Relaxed structures from a DFT study of these cases:
- Mo(CO)6 adsorbed on a full inhibitor layer of (dimethylamino)trimethylsilane (bound by SiMe3(NMe2) + H* → SiC3H9* + C2H7N; 2.8 per nm²), less one molecule per cell, on amorphous SiO2 with 4.1 OH per nm²
- the reaction Mo(CO)6 → Mo(CO)5* + CO at a full inhibitor layer of (dimethylamino)trimethylsilane (bound by SiMe3(NMe2) + H* → SiC3H9* + C2H7N; 2.8 per nm²), less one molecule per cell, on amorphous SiO2 with 4.1 OH per nm²
- the reaction Mo(CO)6 → Mo(CO)5* + CO at a full inhibitor layer of (dimethylamino)trimethylsilane (bound by SiMe3(NMe2) + H* → SiC3H9* + C2H7N; 2.8 per nm²) on amorphous SiO2 with 4.1 OH per nm²
- Mo(CO)6 adsorbed on a full inhibitor layer of (dimethylamino)trimethylsilane (bound by SiMe3(NMe2) + H* → SiC3H9* + C2H7N; 2.8 per nm²) on amorphous SiO2 with 4.1 OH per nm²

They can include metastable forms and reference structures, such as a clean host or a free molecule. Learned potentials proposed many of the starting structures, and made any amorphous part.

A slab (C17H44MoO65Si33), relaxed in r2SCAN+rVV10 with the first 34 atoms held:
160
Lattice="12.0481 0 0 -0.1842 12.0409 0 0 0 32.5" pbc="T T F"
H 6.495 8.504 6
H 1.397 2.37 6.221
H 5.891 4.253 6.189
H 11.44 11.547 6.236
O 0.269 11.591 6.618
O 0.771 2.226 6.933
O 8.161 3.645 7.092
H 10.633 4.226 7.212
Si 6.606 3.958 7.436
Si 6.571 8.685 7.449
Si 0.771 0.764 7.654
O 7.192 10.182 7.744
H 2.94 4.14 7.884
Si 9.444 3.98 8.027
O 5.941 2.668 8.148
O 7.549 7.546 8.092
O 5.076 8.57 8.086
O 2.237 0.405 8.21
O 6.488 5.182 8.481
O 9.145 0.083 8.704
O 11.695 0.874 8.784
O 9.067 5.368 8.81
O 3.884 10.753 8.875
O 9.703 2.679 8.951
Si 7.654 6.183 8.968
Si 7.948 10.878 9.001
Si 3.326 0.06 9.347
Si 10.2 1.178 9.301
Si 4.285 9.267 9.312
O 8.806 9.659 9.647
O 2.968 8.441 9.835
O 6.863 11.426 10.101
O 5.329 9.28 10.562
O 2.308 11.819 10.685
Si 3.006 4.304 9.328
O 2.977 5.897 9.491
O 4.461 1.17 9.663
Si 5.35 2.523 9.652
O 4.375 3.758 9.982
O 1.801 3.581 10.137
O 7.283 6.483 10.501
Si 2.833 7.032 10.6
O 6.543 2.645 10.738
O 10.347 1.115 10.906
Si 9.216 9.482 11.216
O 1.398 6.797 11.339
O 10.698 10.006 11.538
O 11.753 3.3 11.551
O 4.123 7.047 11.6
O 9.037 3.198 11.71
Si 1.321 3.323 11.663
O 9.014 7.965 11.716
Si 7.122 11.487 11.72
Si 10.452 2.406 11.9
Si 7.597 2.477 11.949
Si 7.668 7.087 11.937
Si 4.981 8.405 11.923
Si 1.995 0.304 12.121
O 7.902 0.894 12.05
O 8.223 10.388 12.093
O 1.995 1.935 12.214
O 0.294 11.889 12.331
O 6.42 7.971 12.516
O 1.769 4.573 12.631
Si 1.211 6.098 12.806
Si 11.39 10.697 12.827
O 5.941 11.208 12.799
O 3.99 9.257 12.883
O 7.962 5.898 12.967
O 2.704 11.588 13.255
O 10.713 1.909 13.401
O 7.032 2.9 13.399
O 0.292 9.504 13.407
O 11.805 5.989 13.525
O 1.939 7.231 13.743
O 10.345 11.382 13.875
Si 3.383 10.295 13.956
H 4.406 3.327 14.386
Si 1.13 8.513 14.364
Si 5.967 11.362 14.445
Si 10.19 0.839 14.485
O 9.266 4.261 14.527
H 5.236 4.875 14.46
Si 8.567 5.723 14.452
H 1.321 2.478 14.709
O 9.684 6.896 14.712
O 6.102 0.888 14.78
O 8.639 1.186 14.78
Si 7.251 2.035 14.774
C 4.628 4.178 15.038
Si 11.237 6.543 14.968
O 2.341 9.452 14.951
O 4.535 10.78 14.95
H 1.177 11.695 15.109
H 9.885 4.104 15.247
O 7.138 10.568 15.196
H 3.676 4.653 15.269
O 5.395 7.7 15.32
H 6.74 6.521 15.441
O 0.044 7.878 15.385
O 7.428 5.861 15.581
C 1.174 2.726 15.764
H 0.585 3.641 15.81
O 10.931 1.062 15.887
H 9.762 9.135 15.863
O 6.981 2.947 16.06
C 4.601 8.053 16.073
H 2.157 2.941 16.182
O 11.345 5.471 16.164
H 10.282 10.784 16.227
C 1.145 11.798 16.192
C 9.634 9.975 16.547
H 2.175 11.841 16.549
Si 0.368 1.28 16.591
H 4.261 1.401 16.646
Si 5.507 3.565 16.568
H 0.665 10.907 16.601
O 2.176 5.594 16.685
Si 7.845 10.428 16.713
C 2.398 6.713 16.811
H 9.978 2.961 17.232
H 7.21 8.069 17.194
Mo 3.016 8.591 17.2
H 8.482 0.758 17.345
H 8.674 4.141 17.31
C 4.523 2.188 17.355
H 9.975 9.655 17.535
H 6.789 0.342 17.623
H 6.311 5.704 17.649
H 9.092 7.02 17.596
C 7.087 9.034 17.688
C 7.627 12.006 17.678
H 3.602 2.587 17.789
C 9.627 3.852 17.757
Si 10.82 5.278 17.752
C 5.768 4.805 17.931
H 6.035 9.166 17.923
C 3.827 10.345 17.904
H 5.086 1.734 18.173
C 1.288 9.031 18.213
H 4.795 5.096 18.336
C 9.916 6.807 18.277
H 10.567 7.68 18.316
C 0.13 1.384 18.431
H 0.905 4.213 18.503
O 4.316 11.219 18.456
H 7.628 8.977 18.637
H 6.315 4.327 18.749
H 7.842 11.806 18.732
H 11.696 0.465 18.777
H 11.573 2.225 18.762
H 9.417 3.551 18.788
C 3.733 7.835 18.842
O 0.355 9.251 18.84
H 1.102 1.452 18.929
C 0.227 4.982 18.872
H 0.805 5.896 19.025
H 9.491 6.664 19.275
O 4.161 7.392 19.816
H 11.904 4.664 19.851

A slab (C15H36MoO66Si32), relaxed in r2SCAN+rVV10 with the first 34 atoms held:
150
Lattice="12.0481 0 0 -0.1842 12.0409 0 0 0 30" pbc="T T F"
H 6.495 8.504 6
H 1.397 2.37 6.221
H 5.891 4.253 6.189
H 11.44 11.547 6.236
O 0.269 11.591 6.618
O 0.771 2.226 6.933
O 8.161 3.645 7.092
H 10.633 4.226 7.212
Si 6.606 3.958 7.436
Si 6.571 8.685 7.449
Si 0.771 0.764 7.654
O 7.192 10.182 7.744
H 2.94 4.14 7.884
Si 9.444 3.98 8.027
O 5.941 2.668 8.148
O 7.549 7.546 8.092
O 5.076 8.57 8.086
O 2.237 0.405 8.21
O 6.488 5.182 8.481
O 9.145 0.083 8.704
O 11.695 0.874 8.784
O 9.067 5.368 8.81
O 3.884 10.753 8.875
O 9.703 2.679 8.951
Si 7.654 6.183 8.968
Si 7.948 10.878 9.001
Si 3.326 0.06 9.346
Si 10.2 1.178 9.301
Si 4.285 9.267 9.312
O 8.806 9.659 9.647
O 2.968 8.441 9.835
O 6.863 11.426 10.101
O 5.329 9.28 10.562
O 2.308 11.819 10.685
Si 3.014 4.304 9.327
O 3.039 5.9 9.451
O 4.471 1.162 9.662
Si 5.355 2.516 9.655
O 4.375 3.742 9.99
O 1.799 3.617 10.151
O 7.298 6.453 10.519
Si 2.859 7.019 10.569
O 6.546 2.641 10.751
O 10.339 1.101 10.908
Si 9.216 9.48 11.21
O 1.411 6.772 11.26
O 10.697 10.02 11.487
O 11.741 3.28 11.552
O 4.137 7.037 11.583
O 9.044 3.187 11.745
Si 1.309 3.328 11.671
O 9.011 7.965 11.709
Si 7.116 11.474 11.718
Si 10.455 2.378 11.914
Si 7.674 7.08 11.948
Si 4.971 8.405 11.919
Si 7.601 2.465 11.959
Si 2.005 0.298 12.133
O 7.895 0.882 12.067
O 8.21 10.371 12.09
O 1.974 1.932 12.205
O 0.324 11.829 12.38
O 6.409 7.961 12.531
O 1.718 4.584 12.646
Si 1.185 6.131 12.74
Si 11.381 10.642 12.816
O 5.92 11.204 12.781
O 3.986 9.256 12.874
O 7.987 5.957 13.057
O 11.731 6.13 13.348
O 2.764 11.635 13.255
O 10.701 1.883 13.421
O 7.062 2.881 13.43
O 0.171 9.389 13.407
O 1.947 7.232 13.679
O 10.295 11.32 13.828
Si 3.361 10.291 13.954
Si 1.134 8.491 14.352
Si 5.94 11.319 14.426
Si 10.207 0.763 14.479
H 4.253 3.364 14.625
Si 8.357 6.141 14.634
O 9.716 7.026 14.737
O 6.082 0.849 14.789
O 8.662 1.155 14.802
Si 7.255 1.951 14.761
H 5.097 4.912 14.78
Si 11.251 6.543 14.873
H 6.572 7.458 14.871
O 2.258 9.527 14.873
O 4.536 10.719 14.959
H 1.903 1.794 15.059
O 7.151 10.554 15.142
H 0.816 3.18 15.274
C 4.545 4.146 15.331
O 8.746 4.762 15.378
O 7.118 6.861 15.393
O 0.146 7.768 15.415
H 8.061 4.15 15.721
H 3.625 4.606 15.702
O 11.009 0.848 15.849
C 1.359 2.389 15.797
O 11.415 5.313 15.907
H 10.606 4.779 15.957
O 7.021 2.905 16.05
O 3.959 7.384 16.21
H 9.393 8.687 16.282
H 10.081 10.311 16.294
H 2.098 2.873 16.437
H 1.274 11.254 16.638
Si 5.567 3.461 16.726
Si 7.646 10.376 16.74
Si 0.207 1.347 16.816
C 9.347 9.658 16.77
H 4.448 1.246 16.923
H 6.444 8.257 17.245
H 8.635 0.636 17.307
C 3.548 7.485 17.27
H 5.4 9.676 17.45
H 6.888 0.5 17.539
H 6.507 5.637 17.461
C 0.874 11.863 17.454
C 4.695 2.069 17.597
C 6.409 9.286 17.602
C 7.652 12.012 17.635
H 9.65 9.525 17.811
H 11.057 3.246 17.871
C 6.073 4.761 17.946
H 3.76 2.447 18.021
H 0.188 11.239 18.033
H 1.895 0.095 18.101
C 11.506 2.313 18.218
H 5.285 1.675 18.426
O 11.842 8.161 18.396
H 5.195 5.09 18.505
C 0.894 7.965 18.618
H 10.73 1.729 18.719
H 6.791 4.368 18.669
H 6.61 9.281 18.677
H 7.801 11.809 18.7
H 0.216 2.572 18.961
O 2.277 4.456 18.996
C 2.47 5.58 19.084
Mo 2.835 7.591 19.202
C 3.251 9.605 19.28
O 3.523 10.711 19.351
C 4.708 7.272 19.976
O 5.73 7.123 20.461
C 2.143 7.627 21.131
O 1.757 7.642 22.205

A slab (C15H36MoO66Si32), relaxed in r2SCAN+rVV10 with the first 34 atoms held:
150
Lattice="12.0481 0 0 -0.1842 12.0409 0 0 0 30" pbc="T T F"
H 6.495 8.504 6
H 1.397 2.37 6.221
H 5.891 4.253 6.189
H 11.44 11.547 6.235
O 0.269 11.591 6.618
O 0.771 2.226 6.933
O 8.161 3.645 7.092
H 10.633 4.226 7.212
Si 6.606 3.958 7.436
Si 6.571 8.685 7.449
Si 0.771 0.764 7.654
O 7.192 10.182 7.744
H 2.94 4.14 7.884
Si 9.444 3.98 8.027
O 5.941 2.668 8.148
O 7.549 7.546 8.092
O 5.076 8.57 8.086
O 2.237 0.405 8.21
O 6.488 5.182 8.481
O 9.145 0.083 8.704
O 11.695 0.874 8.784
O 9.067 5.368 8.81
O 3.884 10.753 8.875
O 9.703 2.679 8.951
Si 7.654 6.183 8.968
Si 7.948 10.878 9.001
Si 3.326 0.06 9.346
Si 10.2 1.178 9.301
Si 4.285 9.267 9.312
O 8.806 9.659 9.647
O 2.968 8.441 9.835
O 6.863 11.426 10.101
O 5.329 9.28 10.562
O 2.308 11.819 10.685
Si 3.015 4.301 9.328
O 3.036 5.897 9.46
O 4.472 1.161 9.661
Si 5.359 2.514 9.659
O 4.377 3.741 9.991
O 1.798 3.61 10.148
O 7.283 6.452 10.513
Si 2.854 7.021 10.574
O 6.54 2.63 10.772
O 10.337 1.092 10.906
Si 9.214 9.476 11.211
O 1.407 6.777 11.264
O 10.691 10.016 11.502
O 11.74 3.266 11.557
O 4.134 7.041 11.588
O 9.047 3.179 11.739
Si 1.308 3.323 11.668
O 9.008 7.957 11.695
Si 7.116 11.47 11.719
Si 10.454 2.363 11.917
Si 7.667 7.081 11.937
Si 4.969 8.408 11.919
Si 7.61 2.454 11.971
Si 1.991 0.299 12.128
O 7.905 0.87 12.08
O 8.204 10.361 12.093
O 1.977 1.933 12.208
O 0.301 11.847 12.359
O 6.411 7.97 12.525
O 1.712 4.583 12.638
Si 1.178 6.127 12.741
Si 11.39 10.642 12.821
O 5.919 11.204 12.781
O 3.995 9.264 12.878
O 7.972 5.956 13.046
O 11.722 6.127 13.35
O 2.731 11.622 13.254
O 10.689 1.865 13.425
O 0.224 9.401 13.373
O 7.112 2.862 13.458
O 1.948 7.214 13.686
O 10.319 11.3 13.865
Si 3.353 10.294 13.953
Si 1.148 8.489 14.341
Si 5.937 11.304 14.426
Si 10.252 0.748 14.513
H 4.344 3.429 14.478
H 5.225 4.954 14.635
Si 8.323 6.213 14.617
O 9.691 7.086 14.688
O 6.141 0.827 14.809
Si 7.302 1.939 14.797
H 6.629 7.641 14.779
O 8.714 1.148 14.886
H 0.573 3.333 14.941
Si 11.215 6.583 14.854
O 2.287 9.495 14.883
O 4.51 10.764 14.955
C 4.628 4.218 15.18
O 7.094 10.46 15.15
O 7.088 6.99 15.322
H 1.844 2.205 15.437
O 8.674 4.864 15.425
O 0.125 7.796 15.39
H 3.711 4.715 15.505
H 7.995 4.22 15.717
O 11.141 0.838 15.838
C 1.059 2.874 15.802
O 11.349 5.399 15.936
O 7.028 2.914 16.065
H 10.533 4.892 16.054
H 9.773 9.824 16.244
H 1.533 3.678 16.369
Si 5.551 3.534 16.642
O 0.164 10.385 16.696
H 4.391 1.343 16.785
Si 11.903 1.916 16.845
H 9.013 8.326 16.777
Si 7.401 10.21 16.79
O 3.159 7.068 16.895
H 9.783 3.226 16.99
C 9.06 9.399 16.952
H 6.013 8.168 17.109
H 5.053 9.645 17.293
H 8.447 0.44 17.366
H 6.567 5.665 17.392
H 6.689 0.369 17.544
C 4.577 2.18 17.462
C 6.02 9.184 17.505
C 0.63 9.791 17.551
C 10.568 2.914 17.682
C 2.582 7.676 17.671
C 7.43 11.849 17.68
H 1.655 0.466 17.779
H 3.605 2.579 17.768
C 6.032 4.841 17.867
H 9.449 9.566 17.961
C 0.795 1.009 18.173
H 10.963 3.805 18.174
H 5.139 5.26 18.338
H 5.069 1.796 18.358
H 10.083 2.297 18.444
H 6.13 9.122 18.592
H 0.158 0.311 18.72
H 6.663 4.425 18.655
H 7.539 11.66 18.753
H 1.171 1.741 18.895
O 11.164 6.601 18.881
C -0.016 7.339 18.935
Mo 1.499 8.727 19.07
C 2.939 10.183 19.224
O 3.703 11.026 19.322
C 0.372 9.758 20.437
C 2.407 7.646 20.564
O 11.781 10.332 21.19
O 2.923 7.042 21.384

A slab (C15H36MoO66Si32), relaxed in r2SCAN+rVV10 with the first 34 atoms held:
150
Lattice="12.0481 0 0 -0.1842 12.0409 0 0 0 30" pbc="T T F"
H 6.495 8.504 6
H 1.397 2.37 6.221
H 5.891 4.253 6.189
H 11.44 11.547 6.236
O 0.269 11.591 6.618
O 0.771 2.226 6.933
O 8.161 3.645 7.092
H 10.633 4.226 7.212
Si 6.606 3.958 7.436
Si 6.571 8.685 7.449
Si 0.771 0.764 7.654
O 7.192 10.182 7.744
H 2.94 4.14 7.884
Si 9.444 3.98 8.027
O 5.941 2.668 8.148
O 7.549 7.546 8.092
O 5.076 8.57 8.086
O 2.237 0.405 8.21
O 6.488 5.182 8.481
O 9.145 0.083 8.704
O 11.695 0.874 8.784
O 9.067 5.368 8.81
O 3.884 10.753 8.875
O 9.703 2.679 8.951
Si 7.654 6.183 8.968
Si 7.948 10.878 9.001
Si 3.326 0.06 9.346
Si 10.2 1.178 9.301
Si 4.285 9.267 9.312
O 8.806 9.659 9.647
O 2.968 8.441 9.835
O 6.863 11.426 10.101
O 5.329 9.28 10.562
O 2.308 11.819 10.685
Si 3.014 4.303 9.327
O 3.04 5.899 9.45
O 4.471 1.162 9.662
Si 5.356 2.516 9.655
O 4.375 3.742 9.99
O 1.799 3.616 10.151
O 7.297 6.453 10.518
Si 2.859 7.019 10.569
O 6.546 2.641 10.752
O 10.339 1.101 10.908
Si 9.215 9.48 11.21
O 1.412 6.771 11.258
O 10.696 10.019 11.488
O 11.741 3.28 11.552
O 4.137 7.037 11.583
O 9.043 3.187 11.745
Si 1.309 3.328 11.671
O 9.01 7.964 11.709
Si 7.115 11.475 11.719
Si 10.455 2.378 11.914
Si 7.674 7.079 11.948
Si 4.971 8.404 11.919
Si 7.601 2.465 11.96
Si 2.005 0.297 12.133
O 7.896 0.882 12.067
O 8.208 10.371 12.09
O 1.973 1.932 12.206
O 0.323 11.828 12.38
O 6.409 7.959 12.532
O 1.719 4.584 12.646
Si 1.186 6.13 12.738
Si 11.38 10.641 12.816
O 5.919 11.207 12.781
O 3.987 9.255 12.875
O 7.989 5.954 13.054
O 11.732 6.13 13.346
O 2.763 11.634 13.255
O 10.701 1.882 13.421
O 7.062 2.881 13.431
O 0.171 9.388 13.407
O 1.948 7.232 13.678
O 10.294 11.319 13.828
Si 3.361 10.29 13.954
Si 1.134 8.49 14.351
Si 5.938 11.321 14.426
Si 10.207 0.762 14.478
Si 8.359 6.135 14.631
H 4.251 3.344 14.653
O 9.717 7.021 14.736
O 6.079 0.851 14.791
O 8.661 1.153 14.8
Si 7.255 1.951 14.762
H 5.074 4.904 14.804
Si 11.252 6.54 14.872
H 6.567 7.443 14.86
O 2.257 9.526 14.874
O 4.535 10.72 14.96
H 1.885 1.784 15.08
O 7.151 10.557 15.139
H 0.848 3.2 15.341
C 4.537 4.13 15.357
O 8.75 4.756 15.374
O 7.117 6.854 15.387
O 0.146 7.766 15.414
H 8.065 4.145 15.72
H 3.614 4.575 15.737
O 11.008 0.847 15.848
C 1.366 2.376 15.839
O 11.419 5.309 15.904
H 10.611 4.774 15.954
O 7.027 2.903 16.053
O 3.951 7.372 16.208
H 9.427 8.75 16.165
H 10.095 10.371 16.364
H 2.126 2.815 16.488
Si 5.579 3.456 16.743
C 9.356 9.666 16.748
Si 7.65 10.371 16.735
H 1.274 11.257 16.69
Si 0.189 1.343 16.837
H 4.48 1.232 16.97
H 6.448 8.245 17.221
H 8.613 0.639 17.303
C 3.534 7.465 17.267
H 6.515 5.641 17.455
H 5.41 9.664 17.457
C 0.836 11.856 17.494
H 6.873 0.472 17.567
C 4.724 2.065 17.634
C 6.42 9.269 17.593
C 7.648 12 17.641
H 9.632 9.428 17.779
H 10.996 3.232 17.859
C 6.096 4.763 17.951
H 0.127 11.223 18.036
H 3.789 2.439 18.06
H 1.825 0.085 18.181
C 11.466 2.316 18.222
O 11.821 8.075 18.39
H 5.324 1.686 18.463
H 5.226 5.087 18.526
C 0.878 7.903 18.607
H 10.703 1.724 18.733
H 6.831 4.377 18.661
H 6.632 9.248 18.665
H 7.821 11.793 18.702
H 0.169 2.606 18.961
O 2.307 4.42 19.028
C 2.484 5.548 19.104
Mo 2.824 7.564 19.199
C 3.221 9.582 19.266
O 3.491 10.689 19.326
C 4.703 7.272 19.966
O 5.727 7.139 20.453
C 2.131 7.613 21.127
O 1.751 7.631 22.204

A slab (C9H36O60Si32), relaxed in r2SCAN+rVV10 with the first 34 atoms held:
137
Lattice="12.0481 0 0 -0.1842 12.0409 0 0 0 27.5" pbc="T T F"
H 6.495 8.504 6
H 1.397 2.37 6.221
H 5.891 4.253 6.189
H 11.44 11.547 6.235
O 0.269 11.591 6.618
O 0.771 2.226 6.933
O 8.161 3.645 7.092
H 10.633 4.226 7.212
Si 6.606 3.958 7.436
Si 6.571 8.685 7.449
Si 0.771 0.764 7.654
O 7.192 10.182 7.743
H 2.94 4.14 7.884
Si 9.444 3.98 8.027
O 5.941 2.668 8.148
O 7.549 7.546 8.092
O 5.076 8.57 8.086
O 2.237 0.405 8.21
O 6.488 5.182 8.481
O 9.145 0.083 8.704
O 11.695 0.874 8.784
O 9.067 5.368 8.81
O 3.884 10.753 8.875
O 9.703 2.679 8.951
Si 7.654 6.183 8.968
Si 7.948 10.878 9
Si 3.326 0.06 9.347
Si 10.2 1.178 9.301
Si 4.285 9.267 9.312
O 8.806 9.659 9.647
O 2.968 8.441 9.835
O 6.863 11.426 10.101
O 5.329 9.28 10.562
O 2.308 11.819 10.685
Si 3.012 4.303 9.329
O 3.031 5.898 9.463
O 4.471 1.162 9.661
Si 5.357 2.515 9.657
O 4.376 3.742 9.99
O 1.798 3.612 10.153
O 7.289 6.451 10.516
Si 2.857 7.023 10.577
O 6.542 2.634 10.765
O 10.341 1.097 10.906
Si 9.219 9.473 11.206
O 1.414 6.784 11.28
O 10.706 10 11.476
O 11.741 3.275 11.564
O 4.138 7.042 11.588
O 9.047 3.183 11.74
Si 1.31 3.328 11.674
O 9.01 7.957 11.701
Si 7.122 11.47 11.718
Si 10.456 2.369 11.916
Si 7.671 7.079 11.943
Si 4.972 8.41 11.922
Si 7.608 2.459 11.966
Si 1.997 0.298 12.13
O 7.905 0.875 12.075
O 8.214 10.365 12.087
O 1.974 1.933 12.209
O 0.311 11.835 12.365
O 6.413 7.967 12.529
O 1.72 4.586 12.646
Si 1.189 6.133 12.756
Si 11.39 10.629 12.801
O 5.927 11.203 12.783
O 3.992 9.262 12.881
O 7.984 5.954 13.05
O 2.748 11.632 13.254
O 10.69 1.863 13.421
O 7.097 2.87 13.448
O 11.736 6.131 13.366
O 0.209 9.393 13.383
O 1.953 7.223 13.708
O 10.284 11.288 13.806
Si 3.357 10.297 13.957
Si 1.143 8.497 14.362
Si 5.941 11.315 14.427
Si 10.227 0.725 14.475
H 4.29 3.496 14.583
Si 8.351 6.175 14.624
H 5.244 4.98 14.699
O 9.709 7.057 14.713
O 6.115 0.842 14.801
Si 7.288 1.943 14.782
H 6.645 7.584 14.828
O 8.696 1.143 14.853
Si 11.241 6.574 14.879
O 2.272 9.523 14.887
H 0.632 3.236 15.019
O 4.526 10.747 14.956
H 1.889 2.008 15.249
O 7.126 10.514 15.152
C 4.64 4.271 15.27
O 8.723 4.811 15.4
O 7.114 6.927 15.354
O 0.126 7.805 15.414
H 3.759 4.807 15.633
H 8.045 4.176 15.713
O 11.108 0.751 15.803
C 1.175 2.655 15.767
O 11.391 5.368 15.939
H 10.585 4.838 16.015
O 7.041 2.91 16.061
H 1.741 3.367 16.371
H 9.287 8.621 16.364
H 9.964 10.248 16.412
Si 5.596 3.546 16.691
H 4.396 1.375 16.839
Si 0.014 1.651 16.816
Si 7.522 10.306 16.776
C 9.224 9.585 16.865
H 10.11 3.116 17.249
H 6.215 8.217 17.15
H 1.421 11.854 17.255
H 8.493 0.568 17.351
H 5.232 9.66 17.44
C 4.621 2.198 17.521
H 6.684 5.638 17.451
H 6.742 0.429 17.556
C 6.226 9.225 17.564
C 7.506 11.943 17.671
C 0.95 0.437 17.868
H 3.669 2.612 17.865
C 10.92 2.699 17.854
C 6.138 4.82 17.924
H 9.505 9.443 17.913
H 11.441 3.531 18.331
H 5.137 1.795 18.394
H 5.269 5.253 18.426
H 0.081 11.817 18.405
H 1.573 0.945 18.608
H 10.451 2.097 18.636
H 6.421 9.142 18.636
H 6.776 4.373 18.69
H 7.641 11.749 18.74

A slab (C15H36MoO66Si32), relaxed in r2SCAN+rVV10 with the first 34 atoms held:
150
Lattice="12.0481 0 0 -0.1842 12.0409 0 0 0 30" pbc="T T F"
H 6.495 8.504 6
H 1.397 2.37 6.221
H 5.891 4.253 6.189
H 11.44 11.547 6.235
O 0.269 11.591 6.618
O 0.771 2.226 6.933
O 8.161 3.645 7.092
H 10.633 4.226 7.212
Si 6.606 3.958 7.436
Si 6.571 8.685 7.449
Si 0.771 0.764 7.654
O 7.192 10.182 7.744
H 2.94 4.14 7.884
Si 9.444 3.98 8.027
O 5.941 2.668 8.148
O 7.549 7.546 8.092
O 5.076 8.57 8.086
O 2.237 0.405 8.21
O 6.488 5.182 8.481
O 9.145 0.083 8.704
O 11.695 0.874 8.784
O 9.067 5.368 8.81
O 3.884 10.753 8.875
O 9.703 2.679 8.951
Si 7.654 6.183 8.968
Si 7.948 10.878 9.001
Si 3.326 0.06 9.346
Si 10.2 1.178 9.301
Si 4.285 9.267 9.312
O 8.806 9.659 9.647
O 2.968 8.441 9.835
O 6.863 11.426 10.101
O 5.329 9.28 10.562
O 2.308 11.819 10.685
Si 3.01 4.298 9.327
O 3.047 5.896 9.442
O 4.472 1.159 9.66
Si 5.356 2.513 9.655
O 4.368 3.733 9.993
O 1.788 3.622 10.153
O 7.317 6.446 10.526
Si 2.868 7.015 10.559
O 6.548 2.636 10.749
O 10.355 1.11 10.91
O 1.417 6.762 11.245
Si 9.227 9.481 11.202
O 10.712 10.026 11.464
O 11.722 3.305 11.575
O 4.144 7.029 11.576
Si 1.292 3.332 11.671
O 9.033 7.966 11.704
Si 7.121 11.469 11.722
O 9.034 3.181 11.776
Si 10.45 2.377 11.933
Si 4.985 8.394 11.913
Si 7.589 2.456 11.97
Si 7.698 7.081 11.954
Si 2.024 0.294 12.142
O 7.905 0.876 12.062
O 8.213 10.362 12.082
O 1.924 1.923 12.202
O 6.42 7.947 12.525
O 0.395 11.721 12.471
O 1.732 4.583 12.644
Si 1.214 6.132 12.729
O 3.994 9.26 12.845
Si 11.353 10.602 12.836
O 5.943 11.205 12.805
O 8.046 5.981 13.075
O 2.88 11.71 13.219
O 10.712 1.857 13.432
O 7.012 2.863 13.428
O 11.778 6.147 13.379
O 0 9.279 13.484
O 1.97 7.264 13.643
O 10.235 11.307 13.781
Si 3.398 10.33 13.901
Si 1.133 8.496 14.326
Si 10.169 0.734 14.469
Si 5.957 11.306 14.455
H 4.805 4.638 14.743
Si 8.437 6.124 14.651
O 2.202 9.621 14.738
O 6.073 0.833 14.834
O 8.641 1.186 14.795
Si 7.221 1.962 14.779
H 4.117 3.008 14.817
O 9.805 6.997 14.801
Si 11.327 6.496 14.92
H 6.52 7.263 14.951
O 4.551 10.681 14.956
O 7.165 10.544 15.174
O 8.82 4.7 15.316
C 4.377 3.887 15.412
O 7.234 6.853 15.445
O 0.289 7.698 15.507
H 8.109 4.144 15.701
O 4.342 7.24 15.695
O 10.967 0.701 15.839
H 1.214 2.72 15.753
H 3.445 4.292 15.817
H 1.836 1.071 15.946
O 11.53 5.24 15.906
H 10.73 4.7 15.992
O 6.999 2.934 16.057
C 3.395 7.331 16.339
H 10.033 10.21 16.296
H 9.329 8.588 16.358
C 1.349 1.902 16.466
Si 5.548 3.443 16.79
C 9.31 9.575 16.813
Si 7.615 10.319 16.782
Si 11.759 1.346 17.14
H 10.026 3.115 17.064
H 2.025 2.249 17.246
H 6.326 8.24 17.218
H 8.63 0.577 17.306
H 4.577 1.194 17.288
H 6.443 5.705 17.304
Mo 1.779 7.615 17.544
C 2.257 9.601 17.533
H 5.346 9.684 17.532
H 6.89 0.449 17.579
C 6.346 9.251 17.623
O 2.659 10.668 17.649
C 7.654 11.96 17.665
C 10.702 2.726 17.831
C 4.858 2.085 17.852
C 5.991 4.886 17.865
C 1.603 5.612 17.901
H 9.634 9.479 17.853
H 0.042 11.103 17.926
H 11.3 3.554 18.214
C 9.34 6.188 18.231
H 3.96 2.463 18.349
O 1.637 4.528 18.272
H 5.089 5.273 18.349
C 11.721 12.019 18.39
H 5.559 1.798 18.639
H 10.071 2.362 18.645
H 6.677 4.581 18.658
H 6.576 9.178 18.689
H 7.825 11.777 18.73
C 0.203 8.028 18.801
H 10.744 11.797 18.827
C 2.973 7.56 19.07
H 0.538 0.24 19.203
O 9.243 5.809 19.287
O 11.436 8.286 19.56
O 3.694 7.525 19.969
